Relaxed structures from a DFT study of interstitial Ru in GaAs (F-43m)

They can include metastable forms and reference structures, such as a clean host or a free molecule. Learned potentials proposed many of the starting structures, and made any amorphous part.

A periodic cell (As128Ga128Ru, charge +2), relaxed in DD-r2SCAN (8.6% exact exchange):
257
Lattice="-11.3151 11.3151 11.3151 11.3151 -11.3151 11.3151 11.3151 11.3151 -11.3151" pbc="T T T"
Ga 11.338 8.511 -8.496
Ga 8.501 11.342 -8.459
As 9.9 9.892 -7.076
As 7.068 12.74 -7.062
Ga 11.31 5.661 -5.651
Ga 8.488 8.483 -5.651
Ga 5.662 11.309 -5.655
Ga 5.658 16.968 -5.655
As 7.073 4.246 -4.241
As 12.725 4.247 -4.243
As 4.244 7.071 -4.245
As 9.899 7.072 -4.239
As 7.074 9.898 -4.243
As 12.725 9.898 -4.241
As 4.248 12.724 -4.242
As 4.237 18.387 -4.234
Ga 5.661 2.834 -2.824
Ga 11.313 2.828 -2.829
Ga 2.829 5.657 -2.827
Ga 8.485 5.658 -2.825
Ga 14.144 5.659 -2.829
Ga 5.655 8.486 -2.83
Ga 11.313 8.486 -2.825
Ga 8.486 11.317 -2.829
Ga 5.658 14.146 -2.834
As 7.068 1.413 -1.413
As 4.24 4.241 -1.413
As 9.899 4.241 -1.414
As 15.559 4.241 -1.416
As 1.415 7.072 -1.414
As 7.068 7.072 -1.414
As 12.73 7.072 -1.414
As 4.24 9.903 -1.416
As 9.899 9.903 -1.414
As 7.068 12.732 -1.416
As 4.237 15.568 -1.415
Ga 0.023 -0.01 0.025
Ga 5.658 -0.002 0.006
Ga 11.315 0.002 -0.001
Ga 16.944 0.027 -0.016
Ga 2.825 2.831 0.006
Ga 8.486 2.828 0.001
Ga 14.137 2.834 -0.004
Ga -0.002 5.662 0
Ga 5.655 5.659 0.001
Ga 11.313 5.659 -0.004
Ga 16.97 5.657 -0.001
Ga 2.829 8.488 -0.001
Ga 8.485 8.486 -0.004
Ga 5.661 11.311 -0.004
Ga 2.854 14.117 -0.016
Ga 8.484 14.143 -0.001
Ga 0.094 16.878 0.096
As 1.436 -1.391 1.438
As 4.247 1.421 1.414
As 9.901 1.417 1.417
As 15.547 1.425 1.417
As 21.215 1.41 1.406
As 1.41 4.246 1.412
As 7.074 4.247 1.415
As 12.725 4.246 1.413
As -1.416 7.072 1.417
As 4.244 7.074 1.417
As 9.899 7.072 1.411
As 15.555 7.071 1.417
As 1.41 9.901 1.411
As 7.073 9.899 1.413
As 12.725 9.898 1.415
As 4.251 12.72 1.417
As 9.898 12.728 1.417
As 4.237 18.388 1.406
As 18.326 -1.354 1.475
As 1.473 15.499 1.475
Ga 5.658 -2.823 2.827
Ga 11.315 -2.829 2.83
Ga 8.49 -0.004 2.824
Ga 14.14 -0.006 2.823
Ga 0.004 2.831 2.827
Ga 5.662 2.835 2.826
Ga 11.319 2.831 2.827
Ga 16.977 2.832 2.823
Ga -2.829 5.657 2.83
Ga 2.822 5.663 2.824
Ga 8.488 5.661 2.823
Ga 14.14 5.652 2.827
Ga -0.002 8.488 2.83
Ga 5.658 8.492 2.827
Ga 11.31 8.483 2.823
Ga 2.821 11.313 2.823
Ga 8.479 11.314 2.828
Ga 5.659 14.15 2.823
Ga 16.944 -2.844 2.856
Ga 2.853 0.026 2.855
Ga -0.018 14.117 2.856
Ga 2.854 16.989 2.856
As 7.068 -4.241 4.241
As 4.248 -1.415 4.249
As 9.901 -1.412 4.246
As 1.412 1.42 4.249
As 7.068 1.405 4.234
As 12.727 1.409 4.238
As -1.414 4.241 4.241
As 4.232 4.241 4.234
As 15.563 4.244 4.238
As 9.9 4.252 4.248
As -4.247 7.071 4.245
As 1.415 7.074 4.246
As 7.08 7.073 4.248
As 12.719 7.072 4.248
As -1.417 9.903 4.241
As 4.236 9.9 4.238
As 9.899 9.892 4.248
As -4.244 12.724 4.249
As 7.071 12.736 4.238
As -1.416 15.568 4.239
As -4.236 18.387 4.239
As 1.404 18.388 4.239
As 15.547 -1.411 4.253
As 1.416 12.72 4.253
As 4.251 15.556 4.253
Ga 8.501 2.802 5.631
Ga 14.168 2.804 5.632
Ga 5.629 5.674 5.631
Ga 5.63 11.341 5.632
Ga 5.661 -5.652 5.663
Ga 11.313 -5.658 5.657
Ga 2.825 -2.823 5.659
Ga 8.486 -2.827 5.656
Ga 14.138 -2.833 5.663
Ga 0.004 -0.002 5.659
Ga 5.662 -0.002 5.664
Ga 11.319 -0.001 5.66
Ga -2.825 2.834 5.663
Ga 2.825 2.835 5.664
Ga 11.338 5.634 5.668
Ga -0.001 5.659 5.657
Ga -2.831 8.486 5.656
Ga 2.826 8.492 5.66
Ga 8.461 8.511 5.668
Ga -5.657 11.309 5.664
Ga -0.006 11.311 5.663
Ga -2.836 14.146 5.659
Ga 8.479 14.146 5.66
Ga 2.821 14.15 5.66
Ga -5.657 16.967 5.659
As 7.01 4.184 7.012
As 12.751 4.22 7.049
As 7.047 9.924 7.049
As 7.073 -7.069 7.075
As 12.725 -7.071 7.075
As 4.24 -4.241 7.07
As 9.899 -4.243 7.07
As 7.074 -1.414 7.075
As 12.725 -1.416 7.075
As -1.414 1.413 7.07
As 4.232 1.405 7.07
As 9.9 1.419 7.081
As -4.242 4.246 7.075
As 1.413 4.247 7.075
As -1.416 7.072 7.07
As 4.246 7.073 7.081
As 9.899 7.072 7.113
As -4.244 9.898 7.075
As 1.411 9.898 7.075
As -7.064 12.739 7.07
As -1.417 12.732 7.07
As 4.236 12.736 7.073
As 9.899 12.725 7.081
Ga 8.39 5.562 8.391
Ga 11.409 8.582 8.392
Ga 11.31 -8.48 8.49
Ga 8.485 -5.653 8.487
Ga 5.655 -2.827 8.488
Ga 11.313 -2.832 8.487
Ga 2.822 -0.005 8.491
Ga 8.488 -0.006 8.49
Ga 14.14 -0.001 8.481
Ga 0 2.828 8.488
Ga 5.629 2.802 8.503
Ga 11.338 2.839 8.462
Ga 14.132 5.634 8.462
Ga -2.826 5.659 8.487
Ga 2.821 5.661 8.49
Ga -5.653 8.483 8.49
Ga -0.005 8.486 8.487
Ga 5.667 8.511 8.462
Ga -8.461 11.342 8.503
Ga -2.831 11.317 8.488
Ga 2.826 11.313 8.481
Ga 8.461 11.305 8.462
Ga 5.658 14.146 8.481
As 9.899 -7.067 9.901
As 7.068 -4.243 9.901
As 4.244 -1.412 9.902
As 9.899 -1.418 9.901
As 1.415 1.417 9.902
As 7.079 1.419 9.901
As 12.719 1.419 9.901
As -1.416 4.241 9.901
As 4.246 4.252 9.902
As 9.899 4.284 9.9
As -4.24 7.072 9.901
As 1.409 7.072 9.901
As 7.111 7.072 9.901
Ru 9.9 7.072 9.901
As 12.688 7.073 9.901
As -7.078 9.892 9.901
As -1.416 9.903 9.901
As 4.246 9.892 9.901
As 9.899 9.861 9.902
As 1.415 12.728 9.899
As 7.079 12.725 9.9
Ga 8.489 -8.48 11.312
Ga 2.829 -2.829 11.316
Ga 8.485 -2.832 11.315
Ga -0.002 0.002 11.316
Ga 5.658 -0.001 11.321
Ga 11.31 -0.006 11.312
Ga 2.826 2.831 11.321
Ga 8.461 2.84 11.34
Ga 5.667 5.634 11.339
Ga -5.653 5.662 11.312
Ga -0.005 5.659 11.315
Ga -8.498 8.511 11.34
Ga -2.826 8.486 11.315
Ga 2.821 8.483 11.312
Ga 8.389 8.582 11.41
As 7.074 -7.071 12.726
As 7.073 -1.416 12.727
As 4.236 1.409 12.729
As 9.899 1.419 12.721
As -4.244 4.247 12.727
As 1.411 4.246 12.727
As -1.416 7.073 12.732
As 4.246 7.072 12.721
As 9.899 7.073 12.689
As -4.242 9.898 12.727
As 1.413 9.898 12.726
As 7.047 4.22 12.753
Ga 5.661 -2.833 14.139
Ga 2.821 -0.006 14.142
Ga 8.479 -0.001 14.142
Ga -0.006 2.834 14.139
Ga 8.461 5.634 14.133
Ga -2.831 5.659 14.145
Ga 2.826 5.652 14.142
Ga 5.63 2.803 14.17
As 4.251 -1.411 15.549
As 1.415 1.425 15.549
As -1.417 4.242 15.561
As 4.236 4.244 15.564
As 1.415 7.071 15.556
Ga 2.854 -2.844 16.946
Ga -0.018 0.027 16.946
Ga 2.821 2.832 16.979
As 1.472 -1.354 18.327
As 1.404 1.41 21.217

A periodic cell (As128Ga128Ru, charge +1, net moment 1 μB), relaxed in DD-r2SCAN (8.6% exact exchange):
257
Lattice="-11.3151 11.3151 11.3151 11.3151 -11.3151 11.3151 11.3151 11.3151 -11.3151" pbc="T T T"
As 12.727 7.081 -7.06
As 9.904 9.902 -7.081
Ga 5.658 5.662 -5.655
Ga 11.315 5.656 -5.652
Ga 8.497 8.475 -5.679
Ga 11.309 11.314 -5.656
As 7.074 9.898 -4.28
As 7.065 4.246 -4.24
As 12.725 4.247 -4.232
As 4.245 7.085 -4.236
As 9.898 7.074 -4.244
As 9.887 12.727 -4.236
As 4.24 18.373 -4.236
Ga 5.696 14.183 -2.962
Ga 5.652 2.829 -2.83
Ga 11.306 2.831 -2.823
Ga 16.974 2.831 -2.822
Ga 2.833 5.663 -2.825
Ga 8.477 5.665 -2.832
Ga 14.14 5.666 -2.823
Ga 5.669 8.519 -2.846
Ga 11.307 8.494 -2.832
Ga 8.452 11.302 -2.846
As 1.423 1.414 -1.414
As 7.062 1.414 -1.414
As 12.723 1.414 -1.414
As 18.392 1.414 -1.414
As 4.243 4.246 -1.414
As 15.558 4.249 -1.414
As 9.89 4.251 -1.415
As 1.426 7.087 -1.409
As 7.059 7.087 -1.419
As 12.721 7.082 -1.415
As 9.884 9.913 -1.419
As 4.243 9.952 -1.414
As 1.466 12.729 -1.414
Ru 4.243 12.729 -1.414
As 7.02 12.729 -1.414
As 4.242 15.507 -1.414
As 1.426 18.371 -1.419
Ga 5.652 -0.001 0.002
Ga 2.833 2.829 0.002
Ga 8.476 2.832 -0.006
Ga 14.141 2.831 -0.006
Ga 0.008 5.665 0.004
Ga 5.652 5.663 -0.003
Ga 11.311 5.661 -0.005
Ga 2.816 8.519 0.018
Ga 8.496 8.476 -0.009
Ga 0.033 11.302 0.018
Ga 11.308 11.319 -0.003
Ga 8.452 14.156 0.018
Ga 5.67 16.939 0.018
Ga 5.696 11.275 0.134
Ga 2.789 14.183 0.134
As -1.404 1.414 1.403
As 4.243 1.414 1.419
As 9.889 1.414 1.404
As 15.558 1.414 1.404
As 1.42 4.246 1.412
As 7.065 4.248 1.411
As 12.726 4.246 1.405
As -1.413 7.074 1.416
As 4.24 7.085 1.408
As 9.901 7.071 1.417
As -1.402 12.727 1.408
As 9.887 12.731 1.408
As -1.416 18.388 1.417
As 4.245 18.373 1.408
As 1.411 9.898 1.452
As 7.109 9.862 1.469
As 4.242 12.729 1.515
As 1.376 15.596 1.469
Ga 2.829 -0.003 2.831
Ga 8.478 0.002 2.821
Ga 14.141 -0.003 2.808
Ga 19.812 -0.004 2.809
Ga 0.007 2.827 2.821
Ga 5.657 2.831 2.831
Ga 11.304 2.832 2.809
Ga 16.975 2.831 2.808
Ga 2.827 5.662 2.827
Ga 8.48 5.657 2.826
Ga 14.139 5.668 2.809
Ga 11.315 8.492 2.826
Ga -2.824 11.314 2.827
Ga 0.005 19.801 2.826
Ga -0.012 8.475 2.851
Ga 5.644 8.468 2.858
Ga 2.809 11.296 2.886
Ga 8.504 11.328 2.858
Ga -0.019 14.13 2.858
Ga 5.676 14.163 2.886
Ga 2.841 16.991 2.858
As 4.244 -1.418 4.243
As 9.891 -1.416 4.232
As 15.556 -1.425 4.214
As 1.411 1.412 4.244
As 7.075 1.416 4.244
As 12.718 1.412 4.214
As 18.397 1.416 4.214
As -1.406 4.244 4.232
As 4.241 4.246 4.243
As 9.896 4.241 4.235
As 15.559 4.254 4.214
As 12.731 7.076 4.235
As -4.241 12.728 4.243
As 7.069 -4.239 4.252
As 1.416 7.068 4.252
As 7.073 7.063 4.255
As -1.419 9.902 4.252
As 4.244 9.89 4.273
As 9.909 9.899 4.255
As 1.403 12.731 4.273
As 7.082 12.727 4.273
As -1.424 15.56 4.255
As 4.241 15.569 4.273
Ga 14.156 -2.847 5.629
Ga 11.296 0.013 5.629
Ga 16.991 -0.019 5.601
Ga -2.811 2.815 5.629
Ga 14.124 2.848 5.601
Ga 11.303 5.669 5.636
Ga 11.32 -5.658 5.661
Ga 5.661 -5.647 5.678
Ga 2.83 -2.822 5.666
Ga 8.485 -2.823 5.661
Ga 5.66 0 5.656
Ga 2.825 2.828 5.656
Ga 8.491 2.829 5.66
Ga 5.655 5.65 5.666
Ga 0 5.652 5.661
Ga -2.835 8.486 5.661
Ga 2.824 8.475 5.678
Ga 8.485 8.487 5.663
Ga 14.142 8.481 5.659
Ga -0.012 11.311 5.678
Ga 5.659 11.312 5.679
Ga -2.837 14.142 5.666
Ga 2.826 14.146 5.679
As 12.691 -1.453 7.018
As 15.558 1.414 6.972
As 12.726 4.245 7.035
As -4.206 4.281 7.018
As 7.074 -7.069 7.082
As 12.735 -7.067 7.076
As 4.243 -4.233 7.083
As 9.899 -4.244 7.07
As 1.411 -1.408 7.074
As 7.076 -1.408 7.076
As 4.243 1.414 7.067
As 9.914 1.416 7.079
As 1.409 4.236 7.076
As 7.074 4.237 7.075
As -1.414 7.073 7.07
As 4.242 7.061 7.083
As 9.902 7.07 7.071
As -4.25 9.895 7.076
As 1.411 9.897 7.082
As 7.075 9.896 7.083
As -1.426 12.729 7.084
As 4.242 12.729 7.083
Ga 14.104 -0.04 8.353
Ga 11.324 -8.483 8.492
Ga 8.489 -5.654 8.492
Ga 5.661 -2.819 8.493
Ga 11.304 -2.839 8.496
Ga 2.828 0.005 8.485
Ga 8.492 0.004 8.49
Ga -0.007 2.824 8.49
Ga 5.657 2.823 8.485
Ga 11.348 2.841 8.469
Ga 2.824 5.647 8.493
Ga 8.493 5.649 8.483
Ga 14.131 5.624 8.469
Ga -2.819 5.668 8.496
Ga -5.663 8.48 8.49
Ga -0.004 8.483 8.492
Ga 5.66 8.478 8.492
Ga 11.323 8.479 8.483
Ga -8.482 11.315 8.485
Ga -2.839 11.311 8.493
Ga 2.826 11.313 8.493
Ga 8.494 11.312 8.492
As 9.91 -7.064 9.902
As 7.079 -4.233 9.902
As 4.243 -1.405 9.901
As 9.916 -1.402 9.906
As 1.411 1.414 9.901
As 7.074 1.414 9.901
As -1.431 4.23 9.906
As 4.243 4.234 9.901
As 9.916 4.23 9.896
As -4.256 7.056 9.906
As 1.406 7.061 9.902
As 7.079 7.061 9.9
As -7.072 9.898 9.901
As -1.425 9.893 9.902
As 4.243 9.895 9.901
As 9.91 9.892 9.9
Ga 8.494 -8.484 11.31
Ga 5.66 -5.649 11.31
Ga 2.824 -2.819 11.309
Ga 8.493 -2.821 11.319
Ga 5.657 0.005 11.317
Ga 2.828 2.824 11.317
Ga 8.492 2.824 11.312
Ga -0.008 5.649 11.319
Ga 5.661 5.647 11.309
Ga 11.304 5.668 11.306
Ga -8.482 8.48 11.312
Ga -2.838 8.479 11.319
Ga 2.825 8.478 11.31
Ga 8.489 8.483 11.31
Ga -11.306 11.311 11.309
Ga -0.009 11.312 11.31
Ga 5.659 11.313 11.309
As 7.075 -7.068 12.719
As 4.242 -4.233 12.718
As 1.409 -1.408 12.726
As 7.074 -1.408 12.727
As 4.242 1.414 12.734
As 1.411 4.237 12.727
As 7.076 4.237 12.726
As -1.417 7.07 12.732
As 4.243 7.061 12.719
As -9.895 9.895 12.726
As -4.25 9.898 12.727
As 1.41 9.896 12.719
As 7.074 9.897 12.72
As -4.241 4.245 12.767
Ga 8.485 -5.659 14.139
Ga 5.655 -2.822 14.136
Ga 2.825 0 14.146
Ga -0.006 2.83 14.142
Ga 5.66 2.828 14.146
Ga 2.83 5.65 14.136
Ga 8.485 5.652 14.141
Ga -5.657 8.481 14.142
Ga 0 8.487 14.139
Ga 5.661 8.475 14.124
Ga -2.818 5.669 14.166
As 7.073 -4.234 15.547
As 1.412 7.063 15.547
As 7.069 7.068 15.55
As 4.241 -1.418 15.559
As 1.411 1.416 15.558
As -1.411 4.241 15.567
As 4.244 4.246 15.559
Ga 5.644 -5.639 16.944
Ga 0.007 0.002 16.981
Ga 5.656 -0.003 16.971
Ga -2.819 2.832 16.993
Ga 2.828 2.831 16.971
As 1.42 -1.417 18.389
As -1.404 1.414 18.398
As 4.243 1.414 18.383

A periodic cell (As128Ga128Ru, net moment 2 μB), relaxed in DD-r2SCAN (8.6% exact exchange):
257
Lattice="-11.3151 11.3151 11.3151 11.3151 -11.3151 11.3151 11.3151 11.3151 -11.3151" pbc="T T T"
Ga 8.487 11.316 -8.486
As 7.072 7.071 -7.073
As 12.728 7.071 -7.072
As 9.9 9.899 -7.074
As 7.072 12.73 -7.072
Ga 5.661 5.658 -5.654
Ga 8.487 8.483 -5.66
Ga 14.142 8.485 -5.658
Ga 5.658 11.316 -5.659
Ga 11.315 11.312 -5.661
Ga 16.96 5.649 -5.645
As 7.074 4.243 -4.241
As 12.726 4.243 -4.241
As 18.383 4.24 -4.237
As 4.244 7.071 -4.241
As 9.9 7.069 -4.245
As 15.552 7.073 -4.238
As 7.07 9.895 -4.248
As 12.728 9.899 -4.245
Ga 5.66 2.83 -2.825
Ga 11.313 2.829 -2.827
Ga 16.969 2.828 -2.824
Ga 2.831 5.658 -2.824
Ga 8.487 5.657 -2.827
Ga 14.14 5.656 -2.825
Ga 5.658 8.485 -2.828
Ga 11.315 8.482 -2.832
Ga 2.827 11.316 -2.828
Ga 8.494 11.303 -2.841
Ga 5.645 14.152 -2.841
As 1.413 1.415 -1.414
As 7.072 1.415 -1.413
As 12.728 1.415 -1.413
As 18.387 1.415 -1.413
As 4.245 4.243 -1.412
As 9.9 4.243 -1.413
As 15.555 4.243 -1.412
As 1.413 7.071 -1.413
As 7.072 7.071 -1.413
As 12.728 7.071 -1.413
As 4.237 9.895 -1.415
As 9.903 9.895 -1.417
As 1.413 12.73 -1.413
As 7.042 12.7 -1.444
As 4.237 15.561 -1.417
As 1.413 18.386 -1.413
Ga -0.002 0.001 0
Ga 5.654 0.004 0
Ga 11.314 0 0
Ga 16.975 0.003 0.002
Ga 2.827 2.83 0
Ga 8.486 2.829 0.001
Ga 14.142 2.829 0.002
Ga -0.001 5.657 0
Ga 5.658 5.657 0.002
Ga 11.314 5.657 0.001
Ga 2.825 8.483 0.002
Ga 8.486 8.486 0
Ga -0.001 11.316 0.002
Ga 5.645 11.303 0.009
Ga 2.828 14.144 0
Ga 8.437 14.095 -0.049
Ga -0.001 16.972 0.001
As 1.411 -1.413 1.414
As 7.068 -1.409 1.412
As 12.732 -1.409 1.417
As 18.389 -1.413 1.415
As -1.415 1.416 1.415
As 4.24 1.417 1.414
As 9.9 1.414 1.415
As 15.56 1.417 1.415
As 1.412 4.243 1.415
As 7.073 4.243 1.415
As 12.727 4.243 1.415
As -1.415 7.07 1.415
As 4.24 7.069 1.415
As 9.9 7.072 1.415
As 1.411 9.898 1.415
As 7.068 9.895 1.417
As 12.732 9.895 1.412
As -1.415 12.731 1.415
As 4.237 12.726 1.417
As 9.9 12.693 1.415
As 1.414 15.558 1.415
As 7.035 15.558 1.415
As -1.415 18.385 1.415
As 4.237 18.39 1.412
Ga 5.645 -2.817 2.82
Ga 11.323 -2.824 2.838
Ga 16.976 -2.826 2.83
Ga 2.825 0.003 2.828
Ga 8.486 0 2.829
Ga 14.146 0.004 2.83
Ga -0.001 2.829 2.829
Ga 5.658 2.829 2.828
Ga 11.314 2.829 2.828
Ga 16.973 2.83 2.829
Ga -2.829 5.657 2.829
Ga 2.827 5.656 2.829
Ga 8.486 5.657 2.828
Ga 14.142 5.657 2.828
Ga -0.002 8.485 2.829
Ga 5.654 8.482 2.83
Ga 11.314 8.486 2.829
Ga -2.829 11.316 2.828
Ga 2.824 11.312 2.83
Ga 8.477 11.31 2.838
Ga -0.001 14.144 2.828
Ga 5.652 14.135 2.838
Ga -2.83 16.972 2.828
Ga 2.828 16.972 2.829
Ga -0.001 19.8 2.828
As 12.734 -4.238 4.249
As 4.237 -1.409 4.244
As 9.903 -1.409 4.247
As 15.559 -1.413 4.243
As 1.413 1.415 4.243
As 7.072 1.415 4.243
As 12.728 1.415 4.242
As -1.415 4.243 4.244
As 4.244 4.243 4.241
As 9.9 4.243 4.242
As 15.555 4.243 4.241
As -4.243 7.071 4.243
As 1.413 7.071 4.243
As 7.072 7.071 4.242
As 12.728 7.071 4.243
As -1.415 9.903 4.241
As 4.241 9.899 4.243
As 9.897 9.895 4.247
As -4.243 12.73 4.243
As 1.413 12.73 4.242
As 7.066 12.724 4.249
As -1.415 15.558 4.242
As 4.237 15.555 4.247
As 7.042 -4.214 4.273
Ga 11.323 -5.649 5.663
Ga 8.494 -2.817 5.67
Ga 14.148 -2.825 5.662
Ga 5.658 0.001 5.657
Ga 11.315 0.004 5.661
Ga -2.829 2.829 5.658
Ga 2.831 2.828 5.654
Ga 8.487 2.829 5.657
Ga 14.14 2.83 5.655
Ga -0.001 5.657 5.658
Ga 5.66 5.656 5.655
Ga 11.313 5.657 5.657
Ga 16.969 5.658 5.654
Ga -2.83 8.489 5.654
Ga 2.827 8.485 5.656
Ga 8.485 8.482 5.661
Ga 14.142 8.485 5.657
Ga -5.657 11.316 5.657
Ga -0.002 11.318 5.655
Ga 5.652 11.311 5.662
Ga 11.306 11.303 5.67
Ga -2.829 14.145 5.657
Ga 2.824 14.143 5.661
Ga 8.477 14.135 5.663
Ga -0.001 16.971 5.657
As 12.732 -7.069 7.078
As 9.903 -4.24 7.078
As 7.07 -1.409 7.077
As 12.728 -1.413 7.074
As -1.412 1.411 7.067
As 4.244 1.415 7.071
As 9.9 1.417 7.074
As 15.552 1.413 7.067
As -4.247 4.246 7.067
As 1.417 4.24 7.067
As 7.074 4.243 7.07
As 12.726 4.243 7.07
As -1.418 7.075 7.067
As 4.248 7.073 7.067
As 9.9 7.069 7.074
As 15.556 7.071 7.07
As -4.244 9.902 7.07
As 1.415 9.906 7.067
As 7.072 9.899 7.074
As 12.73 9.895 7.077
As -7.067 12.728 7.077
As -1.415 12.732 7.07
As 4.241 12.73 7.074
As 9.897 12.726 7.078
Ga 11.314 -8.486 8.487
Ga 8.486 -5.658 8.487
Ga 5.658 -2.83 8.488
Ga 11.315 -2.826 8.491
Ga 2.832 -0.004 8.482
Ga 8.487 0.003 8.49
Ga 0.008 2.82 8.481
Ga 5.661 2.828 8.483
Ga 11.314 2.83 8.488
Ga 2.84 5.649 8.474
Ga -2.838 5.666 8.481
Ga 8.486 5.656 8.488
Ga 14.139 5.658 8.483
Ga -5.663 8.49 8.482
Ga -0.009 8.498 8.474
Ga 5.658 8.485 8.488
Ga 11.313 8.483 8.49
Ga -8.488 11.316 8.488
Ga -2.83 11.319 8.483
Ga 2.827 11.316 8.488
Ga 8.485 11.312 8.491
As 9.9 -7.072 9.9
As 7.072 -4.244 9.901
As 4.244 -1.416 9.901
As 9.9 -1.413 9.903
As 1.419 1.409 9.896
As 7.072 1.415 9.902
As -1.415 4.243 9.865
As 4.248 4.24 9.898
As 9.9 4.243 9.902
As -4.249 7.077 9.896
As 1.443 7.101 9.871
As 7.072 7.071 9.902
As -7.074 9.902 9.901
As -1.418 9.906 9.898
As 4.248 9.906 9.9
As 9.9 9.898 9.903
Ga 8.486 -8.486 11.315
Ga 5.658 -5.659 11.315
Ga 2.831 -2.833 11.315
Ga 8.487 -2.83 11.315
Ga 0.008 -0.005 11.306
Ga 5.661 -0.003 11.315
Ga 2.833 2.82 11.306
Ga 8.486 2.829 11.316
Ga -5.663 5.666 11.306
Ga 0.048 5.706 11.266
Ga 5.657 5.657 11.315
Ga -8.491 8.489 11.315
Ga -2.838 8.491 11.306
Ga 2.84 8.498 11.324
Ga 8.486 8.485 11.317
As 7.073 -7.072 12.73
As 4.244 -4.246 12.729
As 7.074 -1.417 12.729
As 4.248 1.411 12.727
Ru -1.415 4.243 12.73
As 1.45 4.243 12.73
As 7.071 4.243 12.73
As -1.415 7.108 12.73
As 4.248 7.075 12.733
Ga 5.66 -2.832 14.143
Ga 2.84 -0.012 14.136
Ga 5.657 2.829 14.144
Ga 0.048 2.78 14.193
Ga -2.878 5.706 14.193
Ga 2.833 5.666 14.153
As 4.248 -1.42 15.559
As 1.443 1.385 15.588
As -1.415 4.243 15.594
As 4.248 4.246 15.562
Ga 2.84 2.837 16.985
